Relaxed point defects in Ga5Sc3O12 (Cm)

Each is one defect in a periodic cell, named by the atoms that it adds and removes. Nearby atoms may have rearranged, and its site needn't be the most stable one. Unless it was free, the lattice is the bulk crystal's, which may come from another functional.

Ga in place of one O atom (Ga26O59Sc15, charge -1), loosely relaxed in r2SCAN:
100
Lattice="6.3318 -7.8361 -0.0022 6.3318 7.8361 -0.0022 -2.6172 0 11.5482" pbc="T T T"
O 8.453 -1.645 0.518
O 8.454 1.645 0.518
O 8.295 -4.656 0.607
O 1.885 0 0.611
O 8.294 4.656 0.607
Ga 4.766 -4.785 1.213
Ga 4.789 -1.714 1.203
Ga 4.785 1.711 1.202
Ga 4.767 4.783 1.213
Ga 11.365 -0.001 1.255
O 5.802 -3.307 1.392
O 5.801 3.305 1.393
O 5.873 -6.245 1.479
O 5.874 6.243 1.479
Sc 8.445 0 1.683
Sc 1.561 -1.61 1.842
Sc 1.559 1.611 1.842
Sc 7.792 -3.068 1.853
Sc 7.791 3.068 1.852
Ga 5.986 0 1.975
O 3.564 -4.717 2.612
O 3.564 4.716 2.611
O 3.474 -1.67 2.652
O 10.191 -0.001 2.719
O 3.472 1.669 2.652
O 7.762 -4.647 3.349
O 1.421 0 3.337
O 7.762 4.647 3.349
O 7.962 -1.569 3.407
O 7.962 1.568 3.406
Ga 3.412 -3.132 3.977
Ga 3.352 0 3.955
Ga 3.412 3.132 3.977
Ga 9.809 -1.591 4.054
O 5.433 0 4.071
Ga 9.809 1.592 4.053
O 5.402 -3.1 4.25
O 5.402 3.1 4.249
O 5.41 -6.244 4.331
O 5.41 6.244 4.331
Ga 6.359 -4.668 4.548
Ga 6.443 -1.572 4.482
Ga 6.443 1.573 4.481
Ga 6.359 4.668 4.548
Ga 0.02 0 4.56
O 3.145 -1.54 5.147
O 3.145 1.54 5.147
O 3.182 -4.66 5.167
O 9.522 0 5.185
O 3.183 4.66 5.167
O 6.895 -4.685 6.301
O 6.867 -1.549 6.259
O 0.558 0 6.311
O 6.867 1.549 6.258
O 6.895 4.685 6.301
Ga 3.6 -4.688 6.946
Ga 3.569 -1.553 6.927
Ga 3.569 1.554 6.927
Ga 3.6 4.688 6.946
Ga 9.941 0 6.955
O 4.533 -6.258 7.246
O 4.521 -3.112 7.231
O 4.531 0 7.233
O 4.521 3.113 7.231
O 4.533 6.258 7.246
Sc 6.566 -3.117 7.546
Sc 6.581 0 7.537
Sc 6.566 3.118 7.546
Sc 0.249 -1.576 7.566
Sc 0.249 1.576 7.566
O 2.271 -4.727 8.237
O 2.271 4.727 8.237
O 2.278 -1.555 8.261
O 8.616 0 8.254
O 2.277 1.554 8.261
O 6.438 -4.672 9.022
O 6.449 -1.54 9.023
O 0.1 0 9.044
O 6.449 1.54 9.023
O 6.438 4.673 9.022
Sc 2.158 -3.157 9.73
Sc 8.498 -1.558 9.747
Sc 8.498 1.558 9.747
Sc 2.159 3.157 9.73
Sc 2.105 0 9.816
O 4.214 -6.252 10.124
O 4.203 -3.13 10.103
O 4.203 3.13 10.103
O 4.214 6.253 10.124
O 4.174 0 10.232
Ga 5.188 -4.686 10.397
Ga 5.169 -1.574 10.363
Ga -1.176 0 10.387
Ga 5.17 1.575 10.363
Ga 5.188 4.687 10.396
O 1.664 -1.644 10.941
O 1.662 1.644 10.94
O 1.766 -4.735 10.965
O 8.179 0 11.047
O 1.766 4.734 10.965

Ga in place of one O atom (Ga26O59Sc15, charge -3), loosely relaxed in r2SCAN:
100
Lattice="6.3318 -7.8361 -0.0022 6.3318 7.8361 -0.0022 -2.6172 0 11.5482" pbc="T T T"
O 8.315 -4.687 0.486
O 1.976 0.003 0.469
O 8.32 4.692 0.486
O 8.278 -1.54 0.563
O 8.281 1.543 0.562
Ga 11.335 0.001 1.086
Ga 4.931 -4.66 1.208
Ga 4.977 -1.541 1.184
Ga 4.975 1.544 1.185
Ga 4.932 4.663 1.207
O 6.007 -6.15 1.299
O 6.012 6.15 1.294
O 5.933 -3.107 1.4
O 5.972 0.002 1.441
O 5.934 3.109 1.396
Sc 1.645 -1.563 1.747
Sc 1.643 1.569 1.747
Sc 7.969 -3.15 1.778
Sc 7.967 3.154 1.776
Sc 8.048 0.002 1.879
O 3.605 -4.475 2.464
O 3.677 -1.551 2.512
O 3.675 1.553 2.511
O 3.604 4.468 2.458
Ga 10.703 -0.015 3.162
O 7.841 -4.712 3.27
O 7.632 -1.62 3.315
O 1.581 0.003 3.255
O 7.64 1.625 3.309
O 7.844 4.717 3.27
Ga 3.499 -3.148 3.885
Ga 3.416 0.007 3.914
Ga 3.5 3.157 3.886
Ga 9.414 -1.55 4.236
O 5.334 0.006 4.223
Ga 9.447 1.566 4.21
O 5.419 -3.197 4.263
O 5.424 3.2 4.264
Ga 6.236 -1.568 4.539
Ga 0.05 0.002 4.478
Ga 6.251 1.573 4.539
Ga 6.601 -4.604 4.639
Ga 6.605 4.606 4.64
O 3.221 -1.602 5.042
O 3.218 1.612 5.043
O 5.81 -6.13 5.138
O 3.05 -4.649 5.133
O 3.048 4.653 5.138
O 5.825 6.134 5.147
O 8.902 -0.003 5.483
O 6.718 -1.569 6.301
O 1.009 0.007 6.268
O 6.723 1.573 6.302
O 7.252 -4.449 6.37
O 7.259 4.45 6.37
Ga 3.489 -4.703 6.923
Ga 3.515 -1.576 6.854
Ga 3.514 1.582 6.854
Ga 3.493 4.707 6.926
Ga 9.834 0.002 7.035
O 4.47 -3.157 7.172
Sc 0.235 -1.59 7.222
O 4.446 0.004 7.175
Sc 0.231 1.596 7.223
O 4.472 3.162 7.174
O 4.428 -6.261 7.322
O 4.43 6.267 7.323
Sc 6.516 0.002 7.548
Sc 6.503 -3.11 7.616
Sc 6.504 3.115 7.617
O 2.263 -1.605 8.213
O 2.263 1.611 8.214
O 2.245 -4.735 8.297
O 8.506 0.002 8.318
O 2.244 4.739 8.295
O 0.088 0.004 8.871
O 6.409 -4.729 8.982
O 6.409 4.734 8.983
O 6.403 -1.552 9.066
O 6.403 1.556 9.066
Sc 2.078 0.002 9.61
Sc 2.091 -3.113 9.713
Sc 8.466 -1.58 9.747
Sc 8.466 1.584 9.748
Sc 2.091 3.118 9.712
O 4.174 -6.287 10.088
O 4.166 -3.134 10.064
O 4.145 0.002 10.065
O 4.167 3.139 10.065
O 4.174 6.29 10.088
Ga -1.148 0.002 10.237
Ga 5.118 -4.716 10.301
Ga 5.119 4.72 10.302
Ga 5.092 -1.557 10.369
Ga 5.092 1.561 10.369
O 8.149 0.002 10.925
O 1.776 -4.671 10.992
O 1.826 -1.529 10.97
O 1.825 1.534 10.97
O 1.775 4.675 10.991

Ga in place of one O atom (Ga26O59Sc15, charge +2, atomic moments summing to 0.8 μB), loosely relaxed in r2SCAN:
100
Lattice="6.3318 -7.8361 -0.0022 6.3318 7.8361 -0.0022 -2.6172 0 11.5482" pbc="T T T"
O 8.269 4.696 0.542
O 8.282 -4.702 0.588
O 8.333 -1.517 0.576
O 1.946 0.013 0.58
O 8.294 1.563 0.569
Ga 4.949 -4.556 1.106
Ga 4.837 -1.538 1.209
Ga 11.063 -0.061 1.174
Ga 4.836 1.598 1.213
Ga 4.868 4.717 1.249
O 5.82 0.021 1.434
O 5.839 6.284 1.443
O 5.915 -3.034 1.456
O 5.832 3.147 1.459
O 5.773 -6.192 1.553
Sc 7.948 -3.111 1.789
Sc 1.545 -1.576 1.777
Sc 7.796 0.021 1.779
Sc 1.546 1.561 1.82
Sc 7.876 3.152 1.778
O 3.645 -4.606 2.472
O 3.562 -1.603 2.556
O 3.577 1.559 2.581
O 3.586 4.746 2.625
Ga 10.476 1.397 3.045
O 7.809 -4.677 3.31
O 7.874 -1.492 3.341
O 1.463 -0.032 3.312
O 7.463 1.579 3.293
O 7.783 4.672 3.301
Ga 3.431 -3.152 3.95
Ga 3.359 -0.082 3.952
Ga 3.348 3.105 3.972
O 5.398 -3.165 4.248
Ga 9.712 -1.728 4.153
O 5.296 -0.118 4.209
O 5.535 -6.291 4.303
O 5.266 3.211 4.251
O 5.337 6.274 4.261
Ga 6.378 -1.6 4.515
Ga 5.958 1.551 4.471
Ga 6.358 4.703 4.502
Ga 6.43 -4.682 4.561
Ga 0.098 -0.062 4.571
Ga 8.654 1.504 4.782
O 3.101 -1.625 5.115
O 3.23 1.511 5.105
O 3.066 -4.651 5.213
O 3.049 4.597 5.211
O 9.389 -0.175 5.282
O 7.092 1.53 6.024
O 6.903 4.679 6.241
O 6.956 -4.724 6.296
O 6.919 -1.584 6.255
O 0.643 -0.026 6.296
Ga 3.641 -1.581 6.874
Ga 3.596 1.521 6.918
Ga 3.701 -4.682 6.959
Ga 10.039 -0.092 7.025
Ga 3.65 4.613 6.958
O 4.605 -0.014 7.138
O 4.574 -6.302 7.178
O 4.614 -3.121 7.204
O 4.616 3.049 7.161
O 4.617 6.172 7.202
Sc 6.66 -3.15 7.545
Sc 0.331 -1.596 7.543
Sc 6.634 -0.045 7.532
Sc 6.65 3.13 7.51
Sc 0.3 1.547 7.56
O 2.338 -4.718 8.21
O 2.356 -1.57 8.225
O 8.659 -0.018 8.237
O 2.327 1.554 8.253
O 2.347 4.674 8.269
O 6.505 -4.713 9.022
O 6.515 -1.561 9.003
O 0.168 -0.025 9.02
O 6.51 1.554 8.959
O 6.522 4.654 8.985
Sc 2.237 -3.123 9.695
Sc 8.549 -1.593 9.748
Sc 2.21 -0.007 9.744
Sc 8.554 1.562 9.7
Sc 2.204 3.124 9.769
O 4.256 -6.267 10.107
O 4.27 -3.131 10.113
O 4.262 -0.001 10.085
O 4.258 3.118 10.076
O 4.264 6.26 10.068
Ga 5.229 -1.56 10.341
Ga 5.234 1.561 10.318
Ga 5.22 4.688 10.309
Ga 5.227 -4.703 10.351
Ga -1.117 -0.007 10.352
O 1.832 -4.689 10.93
O 8.171 0.007 10.93
O 1.808 -1.588 10.975
O 1.791 1.552 10.99
O 1.794 4.697 11.016

Ga in place of one O atom (Ga26O59Sc15, charge +4, atomic moments summing to 0.6 μB), loosely relaxed in r2SCAN:
100
Lattice="6.3318 -7.8361 -0.0022 6.3318 7.8361 -0.0022 -2.6172 0 11.5482" pbc="T T T"
O 8.324 -4.663 0.547
Ga 9.78 0.001 0.523
O 8.324 4.664 0.547
O 8.413 -1.369 0.558
O 2.032 0.001 0.557
O 8.412 1.371 0.558
Ga 4.927 -4.738 1.216
Ga 4.824 -1.612 1.203
Ga 4.825 1.612 1.204
Ga 4.927 4.739 1.216
O 5.871 -6.333 1.403
O 5.881 -3.128 1.443
O 5.758 0 1.391
O 5.881 3.129 1.443
O 5.871 6.335 1.403
Sc 1.623 -1.584 1.742
Sc 1.623 1.585 1.742
Sc 7.934 -3.142 1.802
Sc 7.933 3.144 1.802
Sc 7.564 0.001 2.107
O 9.927 0.001 2.443
Ga 11.844 0.001 2.452
O 3.612 -4.745 2.561
O 3.586 -1.536 2.593
O 3.586 1.536 2.593
O 3.612 4.745 2.561
O 1.175 0.001 3.183
O 7.795 -4.693 3.274
O 7.776 -1.611 3.34
O 7.776 1.612 3.34
O 7.795 4.694 3.273
Ga 3.418 -3.108 3.964
Ga 9.696 -1.628 4.006
Ga 3.587 0 3.964
Ga 9.696 1.628 4.005
Ga 3.418 3.108 3.964
O 5.402 -6.406 4.143
O 5.402 6.407 4.142
O 5.37 -3.158 4.234
O 5.51 0.001 4.178
O 5.37 3.16 4.234
Ga 6.347 -4.738 4.467
Ga 6.347 4.739 4.467
Ga 6.351 -1.625 4.589
Ga 6.351 1.626 4.589
Ga 0.206 0 4.775
O 9.442 0 5.041
O 3.134 -4.67 5.103
O 3.122 -1.523 5.082
O 3.122 1.523 5.082
O 3.134 4.671 5.103
O 6.814 -4.746 6.236
O 6.813 4.748 6.236
O 6.933 -1.565 6.303
O 6.933 1.566 6.303
O 0.736 0.001 6.434
Ga 3.617 -4.673 6.875
Ga 3.519 -1.547 6.896
Ga 9.866 0.001 6.854
Ga 3.518 1.548 6.896
Ga 3.617 4.674 6.875
O 4.498 -6.282 7.142
O 4.498 6.283 7.143
O 4.513 -3.093 7.18
O 4.508 0 7.159
O 4.513 3.094 7.18
Sc 6.545 -3.157 7.5
Sc 6.545 3.158 7.5
Sc 0.207 -1.587 7.617
Sc 6.53 0.001 7.556
Sc 0.207 1.589 7.617
O 2.295 -4.664 8.2
O 2.295 4.665 8.2
O 2.265 -1.587 8.266
O 8.625 0.001 8.27
O 2.265 1.588 8.266
O 6.445 -4.672 9.024
O 0.11 0.001 9.042
O 6.445 4.673 9.024
O 6.503 -1.552 9.058
O 6.503 1.554 9.058
Sc 8.579 -1.693 9.546
Sc 8.578 1.694 9.546
Sc 2.138 0 9.739
Sc 2.147 -3.114 9.761
Sc 2.147 3.115 9.761
O 4.21 -6.273 10.103
O 4.195 0.001 10.08
O 4.21 6.275 10.103
O 4.201 -3.117 10.155
O 4.201 3.119 10.155
Ga 5.161 -4.691 10.346
Ga 5.143 -1.561 10.309
Ga 5.143 1.562 10.309
Ga 5.161 4.692 10.346
Ga -1.157 0.001 10.373
O 1.839 -4.767 10.984
O 1.751 -1.579 10.994
O 1.751 1.579 10.994
O 1.839 4.768 10.984

Ga in place of one O atom (Ga26O59Sc15, charge -2, atomic moments summing to 0.6 μB), loosely relaxed in r2SCAN:
100
Lattice="6.3318 -7.8361 -0.0022 6.3318 7.8361 -0.0022 -2.6172 0 11.5482" pbc="T T T"
O 8.33 -4.679 0.476
O 1.963 0.002 0.461
O 8.333 4.683 0.476
O 8.277 -1.53 0.564
O 8.278 1.533 0.563
Ga 11.432 0.002 1.114
Ga 4.935 -4.662 1.223
Ga 4.971 -1.555 1.181
Ga 4.97 1.559 1.181
Ga 4.936 4.666 1.221
O 6.03 -6.142 1.337
O 6.032 6.144 1.335
O 5.939 -3.11 1.404
O 5.945 0.002 1.438
O 5.939 3.113 1.402
Sc 1.678 -1.582 1.725
Sc 1.677 1.586 1.725
Sc 7.975 -3.145 1.774
Sc 7.974 3.148 1.773
Sc 7.965 0.002 1.862
O 3.604 -4.484 2.472
O 3.683 -1.545 2.515
O 3.682 1.548 2.515
O 3.604 4.482 2.467
O 1.59 0.002 3.224
Ga 10.584 -0.01 3.155
O 7.852 -4.708 3.262
O 7.625 -1.627 3.322
O 7.631 1.631 3.321
O 7.852 4.713 3.262
Ga 3.482 -3.155 3.891
Ga 3.458 0.004 3.883
Ga 3.483 3.16 3.89
O 5.349 0.006 4.229
O 5.399 -3.218 4.269
Ga 9.375 -1.556 4.272
Ga 9.394 1.565 4.259
O 5.402 3.223 4.269
Ga 6.223 -1.586 4.543
Ga 6.231 1.594 4.543
Ga 6.572 -4.638 4.595
Ga 0.335 0.008 4.596
Ga 6.568 4.649 4.592
O 5.827 -6.245 4.95
O 5.828 6.258 4.948
O 3.205 -1.592 5.038
O 3.202 1.598 5.038
O 3.03 -4.638 5.159
O 3.029 4.642 5.16
O 8.859 -0.002 5.506
O 6.715 -1.588 6.299
O 6.719 1.593 6.3
O 7.137 4.516 6.348
O 7.141 -4.509 6.351
O 1.072 0.004 6.353
Ga 3.502 -4.694 6.941
Ga 3.512 -1.562 6.855
Ga 3.511 1.566 6.854
Ga 3.502 4.696 6.942
Ga 9.84 0.001 7.03
O 4.464 -3.142 7.181
O 4.46 0.002 7.179
O 4.464 3.145 7.182
O 4.462 -6.262 7.251
Sc 0.239 -1.588 7.298
Sc 0.239 1.594 7.298
O 4.463 6.264 7.251
Sc 6.539 0.002 7.529
Sc 6.494 -3.113 7.616
Sc 6.494 3.119 7.615
O 2.26 -1.613 8.223
O 2.261 1.617 8.224
O 2.236 -4.735 8.285
O 8.532 0.002 8.329
O 2.236 4.739 8.286
O 0.087 0.003 8.882
O 6.412 -4.739 8.983
O 6.413 4.743 8.983
O 6.408 -1.545 9.064
O 6.408 1.549 9.064
Sc 2.09 0.002 9.627
Sc 2.1 -3.121 9.722
Sc 2.1 3.124 9.722
Sc 8.454 -1.576 9.764
Sc 8.453 1.58 9.763
O 4.173 -6.281 10.06
O 4.17 -3.133 10.065
O 4.143 0.002 10.072
O 4.17 3.137 10.066
O 4.173 6.284 10.06
Ga -1.166 0.002 10.236
Ga 5.116 -4.714 10.299
Ga 5.116 4.717 10.299
Ga 5.095 -1.556 10.364
Ga 5.095 1.559 10.364
O 1.785 -4.676 11.005
O 1.816 -1.534 10.972
O 8.192 0.002 10.968
O 1.815 1.537 10.972
O 1.784 4.68 11.005
